Relaxed structures: Pm-3m CsPbCl3(100) on R-3c Al2O3(0001)

3 cells of CsPbCl3(100) on 5 of Al2O3(0001), with [011] along [10-10]; the film is strained by +3.4% and −0.5% in the plane and −0.3% along its normal. The learned potential PET-MAD placed the film on the substrate, for up to three pairs of terminations. DFT then relaxed up to 6 Å on each side of the interface, with the rest of the substrate held and the rest of the film rigid, and the same atoms of each slab alone.

The interface (80 Al, 36 Cl, 12 Cs, 120 O and 12 Pb atoms), relaxed in r2SCAN+rVV10:
260
Lattice="0 8.2256 0 -11.8726 -4.1128 0 0 0 51.2" pbc="T T F"
Al -7.123 -1.37 6.861
Al -9.498 2.742 6.861
Al -4.748 2.742 6.861
Al 0.001 2.742 6.861
Al -2.374 6.855 6.861
O -11.069 -2.845 7.054
O -8.802 -1.332 7.053
O -4.053 -1.332 7.053
O -10.998 0.062 7.053
O -6.249 0.062 7.053
O -1.5 0.062 7.053
O -8.694 1.268 7.054
O -3.945 1.268 7.054
O -11.176 2.781 7.053
O -6.427 2.781 7.053
O -1.678 2.781 7.053
O -8.623 4.175 7.053
O -3.874 4.175 7.053
O -6.32 5.381 7.054
O -1.571 5.381 7.054
Al -9.498 -2.743 7.936
Al -7.123 1.37 7.936
Al -2.374 1.37 7.936
Al -4.749 5.483 7.936
Al 0 5.483 7.936
Al -9.498 0 8.2
Al -4.749 0 8.2
Al 0 0 8.2
Al -7.123 4.112 8.2
Al -2.374 4.112 8.2
O -8.02 -2.742 9.201
O -10.239 -1.463 9.2
O -5.489 -1.463 9.2
O -7.861 0.089 9.2
O -3.112 0.089 9.2
O -10.395 1.371 9.201
O -5.646 1.371 9.201
O -0.896 1.371 9.201
O -7.864 2.649 9.2
O -3.115 2.649 9.2
O -10.235 4.202 9.2
O -5.486 4.202 9.2
O -0.737 4.202 9.2
O -3.271 5.484 9.201
O -0.74 6.762 9.2
Al -7.123 -1.372 10.075
Al -9.498 2.741 10.075
Al -4.749 2.741 10.075
Al 0 2.741 10.075
Al -2.374 6.854 10.075
Al -9.498 -2.742 10.532
Al -7.124 1.371 10.532
Al -2.375 1.371 10.532
Al -4.749 5.484 10.532
Al 0 5.484 10.532
O -11.145 -2.631 11.377
O -8.578 -1.371 11.377
O -11.145 -0.111 11.377
O -6.396 -0.111 11.377
O -1.647 -0.111 11.377
O -8.771 1.482 11.377
O -4.022 1.482 11.377
O -10.953 2.742 11.377
O -6.203 2.742 11.377
O -1.454 2.742 11.377
O -8.771 4.001 11.377
O -4.022 4.001 11.377
O -6.396 5.595 11.377
O -1.647 5.595 11.377
O -3.829 6.855 11.377
Al -9.498 0 12.215
Al -4.749 0 12.215
Al 0 0 12.215
Al -7.124 4.113 12.215
Al -2.374 4.113 12.215
Al -7.124 -1.371 12.698
Al -9.498 2.742 12.698
Al -4.749 2.742 12.698
Al 0 2.742 12.698
Al -2.374 6.855 12.698
O -10.225 -1.259 13.536
O -5.476 -1.259 13.536
O -8.044 0 13.536
O -3.295 0 13.536
O -10.225 1.26 13.536
O -5.476 1.26 13.536
O -0.727 1.259 13.536
O -7.851 2.853 13.536
O -3.102 2.853 13.536
O -10.418 4.113 13.536
O -5.669 4.113 13.536
O -0.92 4.113 13.536
O -7.851 5.372 13.536
O -3.102 5.372 13.536
O -0.727 6.966 13.536
Al -9.498 -2.742 14.374
Al -7.124 1.371 14.374
Al -2.374 1.371 14.374
Al -4.749 5.484 14.374
Al 0 5.484 14.374
Al -9.498 0 14.857
Al -4.749 0 14.857
Al 0 0 14.857
Al -7.124 4.113 14.857
Al -2.374 4.113 14.857
O -10.953 -2.742 15.695
O -8.771 -1.482 15.695
O -11.145 0.111 15.695
O -6.396 0.111 15.695
O -1.647 0.111 15.695
O -8.578 1.371 15.695
O -3.829 1.371 15.695
O -11.145 2.631 15.695
O -6.396 2.63 15.695
O -1.647 2.631 15.695
O -8.771 4.224 15.695
O -4.022 4.224 15.695
O -6.203 5.484 15.695
O -1.454 5.484 15.695
O -4.022 6.743 15.695
Al -7.124 -1.371 16.533
Al -9.498 2.742 16.533
Al -4.749 2.742 16.533
Al 0 2.742 16.533
Al -2.374 6.855 16.533
Al -9.498 -2.742 17.015
Al -7.124 1.371 17.015
Al -2.374 1.371 17.015
Al -4.749 5.484 17.015
Al 0 5.484 17.015
O -7.851 -2.631 17.854
O -10.418 -1.371 17.854
O -5.669 -1.371 17.854
O -7.851 -0.111 17.854
O -3.102 -0.111 17.854
O -10.225 1.482 17.854
O -5.476 1.482 17.854
O -0.727 1.482 17.854
O -8.044 2.742 17.854
O -3.295 2.742 17.854
O -10.225 4.001 17.854
O -5.476 4.001 17.854
O -0.727 4.001 17.854
O -3.102 5.595 17.854
O -0.92 6.855 17.854
Al -9.53 0.029 18.701
Al -4.716 0.01 18.7
Al -7.146 4.077 18.713
Al -2.364 4.123 18.697
Al -0.001 8.218 18.7
Al -7.121 -1.367 19.033
Al -9.507 2.738 19.186
Al -0.01 2.72 19.191
Al -4.732 2.764 19.189
Al -2.365 6.862 19.191
O -11.1 -2.862 20.038
O -4.026 -1.27 20.041
O -10.938 -0.036 20.019
O -1.47 0.034 20.012
O -8.758 1.234 20.004
O -4.039 1.273 20.031
O -11.137 2.831 20.007
O -1.662 2.836 20.021
O -6.39 2.857 20.018
O -8.579 4.101 20.022
O -3.851 4.16 20.047
O -1.638 5.384 20.006
O -8.65 -1.333 20.142
O -6.291 -0.055 20.073
O -6.41 5.509 20.14
Al -7.156 1.381 20.994
Al -0.003 5.496 21.026
Al -9.521 -2.828 21.099
Al -2.357 1.397 21.063
Al -4.703 5.492 21.125
Al -11.87 -4.112 21.286
Al -9.551 -0.045 21.344
Al -4.705 0.001 21.301
Al -2.377 4.148 21.282
Al -7.127 4.055 21.368
Al -7.157 -1.465 21.531
O -0.821 4.237 22.131
O -0.695 6.822 22.099
O -10.262 -1.47 22.221
O -5.522 -1.365 22.196
O -7.905 0.019 22.167
O -3.172 0.134 22.184
O -10.381 1.276 22.158
O -5.638 1.294 22.174
O -0.839 1.329 22.183
O -7.837 2.632 22.153
O -3.096 2.756 22.201
O -10.28 4.102 22.239
O -5.516 4.18 22.177
O -8.006 5.389 22.188
O -3.189 5.519 22.267
Al -0.068 2.803 22.648
Al -9.472 2.613 22.686
Al -4.76 2.708 22.66
Al -2.283 6.983 22.683
Pb -6.6 0.023 24.207
Pb -10.402 -3.242 24.712
Pb -2.992 4.627 24.748
Cl -9.154 2.373 24.897
Cl -4.92 2.49 24.91
Cl -0.309 3.057 24.898
Cl -1.754 7.189 24.867
Cl -4.974 6.255 25.637
Cl -8.572 -1.606 25.703
Cl -6.774 0.844 27.448
Cl -2.512 4.169 27.445
Cl -11.075 4.312 27.385
Cs -3.072 0.503 27.732
Cs -10.636 0.569 27.724
Cs -6.872 4.361 27.77
Pb -10.798 -3.662 30.217
Cl -8.82 -1.606 30.217
Cl -4.862 -1.606 30.217
Pb -6.841 0.451 30.217
Cl -8.82 2.507 30.217
Cl -4.862 2.507 30.217
Cl -0.904 2.507 30.217
Pb -2.883 4.564 30.217
Cl -0.904 6.62 30.217
Cl -10.798 -3.662 33.021
Cs -10.798 0.451 33.021
Cl -6.841 0.451 33.021
Cs -2.883 0.451 33.021
Cs -6.841 4.564 33.021
Cl -2.883 4.564 33.021
Pb -10.798 -3.662 35.824
Cl -8.82 -1.606 35.824
Cl -4.862 -1.606 35.824
Pb -6.841 0.451 35.824
Cl -8.82 2.507 35.824
Cl -4.862 2.507 35.824
Cl -0.904 2.507 35.824
Pb -2.883 4.564 35.824
Cl -0.904 6.62 35.824
Cl -10.798 -3.662 38.628
Cs -10.798 0.451 38.628
Cl -6.841 0.451 38.628
Cs -2.883 0.451 38.628
Cs -6.841 4.564 38.628
Cl -2.883 4.564 38.628
Cl -8.826 -1.595 41.426
Cl -4.875 -1.615 41.423
Cl -8.832 2.498 41.423
Cl -4.868 2.518 41.426
Cl -0.917 2.498 41.423
Cl -0.911 6.631 41.426
Pb -10.804 -3.656 41.551
Pb -6.846 0.457 41.551
Pb -2.889 4.57 41.551
Cs -10.8 0.453 43.737
Cs -2.885 0.453 43.737
Cs -6.843 4.566 43.737
Cl -10.822 -3.665 44.301
Cl -6.864 0.448 44.301
Cl -2.906 4.561 44.301

The strained slab of Pm-3m CsPbCl3(100) alone (36 Cl, 12 Cs and 12 Pb atoms), relaxed in r2SCAN+rVV10:
60
Lattice="0 8.2256 0 -11.8726 -4.1128 0 0 0 33.6" pbc="T T F"
Pb -10.802 -3.642 7.025
Pb -6.845 0.467 7.025
Pb -2.889 4.582 7.024
Cl -8.819 2.509 7.347
Cl -8.831 -1.607 7.387
Cl -4.869 -1.608 7.38
Cl -4.869 2.5 7.368
Cl -0.903 2.51 7.375
Cl -0.918 6.622 7.351
Cl -10.81 -3.698 9.667
Cs -2.878 0.448 9.652
Cs -10.801 0.471 9.653
Cl -6.856 0.47 9.667
Cs -6.845 4.55 9.66
Cl -2.883 4.563 9.668
Pb -10.805 -3.651 12.522
Cl -8.826 -1.595 12.522
Cl -4.869 -1.595 12.522
Pb -6.847 0.462 12.522
Cl -8.826 2.518 12.522
Cl -4.869 2.518 12.522
Cl -0.911 2.518 12.522
Pb -2.89 4.574 12.522
Cl -0.911 6.631 12.522
Cl -10.805 -3.651 15.326
Cs -10.805 0.462 15.326
Cl -6.847 0.462 15.326
Cs -2.89 0.462 15.326
Cs -6.847 4.574 15.326
Cl -2.89 4.574 15.326
Pb -10.805 -3.651 18.13
Cl -8.826 -1.595 18.13
Cl -4.869 -1.595 18.13
Pb -6.847 0.462 18.13
Cl -8.826 2.518 18.13
Cl -4.869 2.518 18.13
Cl -0.911 2.518 18.13
Pb -2.89 4.574 18.13
Cl -0.911 6.631 18.13
Cl -10.805 -3.651 20.933
Cs -10.805 0.462 20.933
Cl -6.847 0.462 20.933
Cs -2.89 0.462 20.933
Cs -6.847 4.574 20.933
Cl -2.89 4.574 20.933
Cl -8.832 -1.584 23.732
Cl -4.881 -1.604 23.728
Cl -8.839 2.509 23.728
Cl -4.875 2.529 23.732
Cl -0.924 2.509 23.728
Cl -0.917 6.642 23.732
Pb -10.81 -3.645 23.856
Pb -6.853 0.468 23.856
Pb -2.895 4.581 23.856
Cs -10.807 0.464 26.043
Cs -2.892 0.464 26.043
Cs -6.849 4.577 26.043
Cl -10.828 -3.654 26.606
Cl -6.87 0.459 26.606
Cl -2.913 4.572 26.606

The interface (80 Al, 36 Cl, 12 Cs, 120 O and 12 Pb atoms), relaxed in r2SCAN+rVV10:
260
Lattice="0 8.2256 0 -11.8726 -4.1128 0 0 0 51.2" pbc="T T F"
Al -7.123 -1.37 6.889
Al -9.498 2.742 6.889
Al -4.748 2.742 6.889
Al 0.001 2.742 6.889
Al -2.374 6.855 6.889
O -11.069 -2.845 7.082
O -8.802 -1.332 7.081
O -4.053 -1.332 7.081
O -10.998 0.062 7.081
O -6.249 0.062 7.081
O -1.5 0.062 7.081
O -8.694 1.268 7.082
O -3.945 1.268 7.082
O -11.176 2.781 7.081
O -6.427 2.781 7.081
O -1.678 2.781 7.081
O -8.623 4.175 7.081
O -3.874 4.175 7.081
O -6.32 5.381 7.082
O -1.571 5.381 7.082
Al -9.498 -2.743 7.964
Al -7.123 1.37 7.964
Al -2.374 1.37 7.964
Al -4.749 5.483 7.964
Al 0 5.483 7.964
Al -9.498 0 8.227
Al -4.749 0 8.227
Al 0 0 8.227
Al -7.123 4.112 8.227
Al -2.374 4.112 8.227
O -8.02 -2.742 9.229
O -10.239 -1.463 9.227
O -5.489 -1.463 9.227
O -7.861 0.089 9.228
O -3.112 0.089 9.228
O -10.395 1.371 9.229
O -5.646 1.371 9.229
O -0.896 1.371 9.229
O -7.864 2.649 9.227
O -3.115 2.649 9.227
O -10.235 4.202 9.228
O -5.486 4.202 9.228
O -0.737 4.202 9.228
O -3.271 5.484 9.229
O -0.74 6.762 9.227
Al -7.123 -1.372 10.103
Al -9.498 2.741 10.103
Al -4.749 2.741 10.103
Al 0 2.741 10.103
Al -2.374 6.854 10.103
Al -9.498 -2.742 10.56
Al -7.124 1.371 10.56
Al -2.375 1.371 10.56
Al -4.749 5.484 10.56
Al 0 5.484 10.56
O -11.145 -2.631 11.405
O -8.578 -1.371 11.405
O -11.145 -0.111 11.405
O -6.396 -0.111 11.405
O -1.647 -0.111 11.405
O -8.771 1.482 11.405
O -4.022 1.482 11.405
O -10.953 2.742 11.405
O -6.203 2.742 11.405
O -1.454 2.742 11.405
O -8.771 4.001 11.405
O -4.022 4.001 11.405
O -6.396 5.595 11.405
O -1.647 5.595 11.405
O -3.829 6.855 11.405
Al -9.498 0 12.243
Al -4.749 0 12.243
Al 0 0 12.243
Al -7.124 4.113 12.243
Al -2.374 4.113 12.243
Al -7.124 -1.371 12.726
Al -9.498 2.742 12.726
Al -4.749 2.742 12.726
Al 0 2.742 12.726
Al -2.374 6.855 12.726
O -10.225 -1.259 13.564
O -5.476 -1.259 13.564
O -8.044 0 13.564
O -3.295 0 13.564
O -10.225 1.26 13.564
O -5.476 1.26 13.564
O -0.727 1.259 13.564
O -7.851 2.853 13.564
O -3.102 2.853 13.564
O -10.418 4.113 13.564
O -5.669 4.113 13.564
O -0.92 4.113 13.564
O -7.851 5.372 13.564
O -3.102 5.372 13.564
O -0.727 6.966 13.564
Al -9.498 -2.742 14.402
Al -7.124 1.371 14.402
Al -2.374 1.371 14.402
Al -4.749 5.484 14.402
Al 0 5.484 14.402
Al -9.498 0 14.885
Al -4.749 0 14.885
Al 0 0 14.885
Al -7.124 4.113 14.885
Al -2.374 4.113 14.885
O -10.953 -2.742 15.723
O -8.771 -1.482 15.723
O -11.145 0.111 15.723
O -6.396 0.111 15.723
O -1.647 0.111 15.723
O -8.578 1.371 15.723
O -3.829 1.371 15.723
O -11.145 2.631 15.723
O -6.396 2.63 15.723
O -1.647 2.631 15.723
O -8.771 4.224 15.723
O -4.022 4.224 15.723
O -6.203 5.484 15.723
O -1.454 5.484 15.723
O -4.022 6.743 15.723
Al -7.124 -1.371 16.561
Al -9.498 2.742 16.561
Al -4.749 2.742 16.561
Al 0 2.742 16.561
Al -2.374 6.855 16.561
Al -9.498 -2.742 17.043
Al -7.124 1.371 17.043
Al -2.374 1.371 17.043
Al -4.749 5.484 17.043
Al 0 5.484 17.043
O -7.851 -2.631 17.881
O -10.418 -1.371 17.881
O -5.669 -1.371 17.881
O -7.851 -0.111 17.881
O -3.102 -0.111 17.881
O -10.225 1.482 17.881
O -5.476 1.482 17.881
O -0.727 1.482 17.881
O -8.044 2.742 17.881
O -3.295 2.742 17.881
O -10.225 4.001 17.881
O -5.476 4.001 17.881
O -0.727 4.001 17.881
O -3.102 5.595 17.881
O -0.92 6.855 17.881
Al -9.464 0.003 18.742
Al -7.138 4.143 18.736
Al -0.016 8.2 18.746
Al -4.769 -0.029 18.759
Al -2.365 4.136 18.759
Al -11.863 -1.368 19.08
Al -4.752 2.735 19.08
Al -7.121 -1.368 19.232
Al -9.497 2.746 19.227
Al -2.381 6.857 19.231
O -8.773 -1.269 20.044
O -1.47 0.013 20.046
O -11.159 2.855 20.045
O -8.563 4.122 20.045
O -6.374 5.373 20.038
O -1.655 5.36 20.044
O -11.16 -2.731 20.133
O -4.03 -1.253 20.063
O -11.037 -0.047 20.125
O -6.211 0.011 20.057
O -8.766 1.262 20.051
O -4.02 1.357 20.138
O -6.288 2.8 20.131
O -1.539 2.813 20.121
O -3.88 4.035 20.103
Al -9.447 -2.727 21.128
Al -7.136 1.34 21.137
Al -2.357 1.306 21.129
Al -4.778 5.522 21.12
Al -0.011 5.518 21.127
Al -9.465 0.02 21.355
Al -4.764 -0.04 21.412
Al -7.14 4.143 21.351
Al -2.36 4.138 21.398
Al -0.003 8.192 21.381
Al -11.858 -1.386 21.629
Al -4.75 2.725 21.634
O -10.211 -1.389 22.195
O -5.497 -1.423 22.241
O -7.92 0.086 22.23
O -5.602 1.33 22.22
O -0.851 1.327 22.211
O -10.343 1.354 22.204
O -7.845 2.72 22.207
O -3.096 2.688 22.176
O -10.276 4.202 22.151
O -5.535 4.181 22.172
O -0.768 4.177 22.216
O -3.256 5.442 22.178
O -7.96 5.458 22.237
O -0.744 6.806 22.216
O -3.155 0.036 22.254
Al -9.499 2.781 22.709
Al -7.133 -1.345 22.776
Al -2.381 6.789 22.779
Cs -2.415 1.671 24.749
Cs -10.758 -0.18 24.835
Cl -9.576 2.918 24.942
Cs -6.276 3.599 24.888
Cl -7.241 -1.295 25
Cl -2.321 6.531 24.995
Pb -6.467 0.173 27.635
Pb -10.283 4.322 27.635
Pb -2.437 4.596 27.645
Cl -4.391 2.394 27.689
Cl -0.463 2.392 27.7
Cl -8.29 2.403 28.128
Cl -4.487 6.437 28.114
Cl -0.355 6.429 28.116
Cl -8.432 -1.716 28.197
Cs -10.344 0.307 30.334
Cl -6.387 0.307 30.334
Cs -2.429 0.307 30.334
Cl -10.344 4.42 30.334
Cs -6.387 4.42 30.334
Cl -2.429 4.42 30.334
Cl -8.366 -1.749 33.138
Pb -6.387 0.307 33.138
Cl -8.366 2.364 33.138
Cl -4.408 2.364 33.138
Cl -0.45 2.364 33.138
Pb -10.344 4.42 33.138
Pb -2.429 4.42 33.138
Cl -4.408 6.477 33.138
Cl -0.45 6.477 33.138
Cs -10.344 0.307 35.941
Cl -6.387 0.307 35.941
Cs -2.429 0.307 35.941
Cl -10.344 4.42 35.941
Cs -6.387 4.42 35.941
Cl -2.429 4.42 35.941
Cl -8.366 -1.749 38.745
Pb -6.387 0.307 38.745
Cl -8.366 2.364 38.745
Cl -4.408 2.364 38.745
Cl -0.45 2.364 38.745
Pb -10.344 4.42 38.745
Pb -2.429 4.42 38.745
Cl -4.408 6.477 38.745
Cl -0.45 6.477 38.745
Cs -10.341 0.294 41.617
Cl -6.38 0.303 41.614
Cs -2.426 0.294 41.617
Cl -10.338 4.416 41.614
Cs -6.384 4.407 41.617
Cl -2.423 4.416 41.614
Cl -8.364 -1.745 43.912
Cl -8.366 2.342 43.915
Cl -0.451 2.342 43.915
Cl -4.407 2.368 43.912
Cl -4.409 6.455 43.915
Cl -0.449 6.481 43.912
Pb -6.391 0.3 44.269
Pb -10.348 4.413 44.269
Pb -2.433 4.413 44.269

The strained slab of Pm-3m CsPbCl3(100) alone (36 Cl, 12 Cs and 12 Pb atoms), relaxed in r2SCAN+rVV10:
60
Lattice="0 8.2256 0 -11.8726 -4.1128 0 0 0 33.6" pbc="T T F"
Cl -6.835 -0.077 7.031
Cl -10.374 4.082 7.044
Cl -2.017 4.818 7.034
Cs -2.177 0.065 7.576
Cs -6.661 4.613 7.589
Cs -10.35 0.481 7.656
Cl -4.408 2.35 9.326
Pb -6.404 0.292 9.722
Pb -2.431 4.403 9.72
Cl -0.482 2.325 9.818
Pb -10.358 4.398 9.82
Cl -4.437 6.445 9.81
Cl -8.431 -1.704 10.043
Cl -8.309 2.414 9.968
Cl -0.446 6.452 10.133
Cs -10.347 0.277 12.655
Cl -6.389 0.277 12.655
Cs -2.432 0.277 12.655
Cl -10.347 4.39 12.655
Cs -6.389 4.39 12.655
Cl -2.432 4.39 12.655
Cl -8.368 -1.779 15.459
Pb -6.389 0.277 15.459
Cl -8.368 2.334 15.459
Cl -4.411 2.334 15.459
Cl -0.453 2.334 15.459
Pb -10.347 4.39 15.459
Pb -2.432 4.39 15.459
Cl -4.411 6.447 15.459
Cl -0.453 6.447 15.459
Cs -10.347 0.277 18.262
Cl -6.389 0.277 18.262
Cs -2.432 0.277 18.262
Cl -10.347 4.39 18.262
Cs -6.389 4.39 18.262
Cl -2.432 4.39 18.262
Cl -8.368 -1.779 21.066
Pb -6.389 0.277 21.066
Cl -8.368 2.334 21.066
Cl -4.411 2.334 21.066
Cl -0.453 2.334 21.066
Pb -10.347 4.39 21.066
Pb -2.432 4.39 21.066
Cl -4.411 6.447 21.066
Cl -0.453 6.447 21.066
Cs -10.344 0.264 23.938
Cl -6.383 0.273 23.936
Cs -2.429 0.264 23.938
Cl -10.34 4.386 23.936
Cs -6.386 4.377 23.938
Cl -2.425 4.386 23.936
Cl -8.367 -1.775 26.233
Cl -8.369 2.312 26.236
Cl -4.41 2.338 26.233
Cl -0.454 2.312 26.236
Cl -4.411 6.425 26.236
Cl -0.452 6.451 26.233
Pb -6.393 0.27 26.59
Pb -10.351 4.383 26.59
Pb -2.436 4.383 26.59
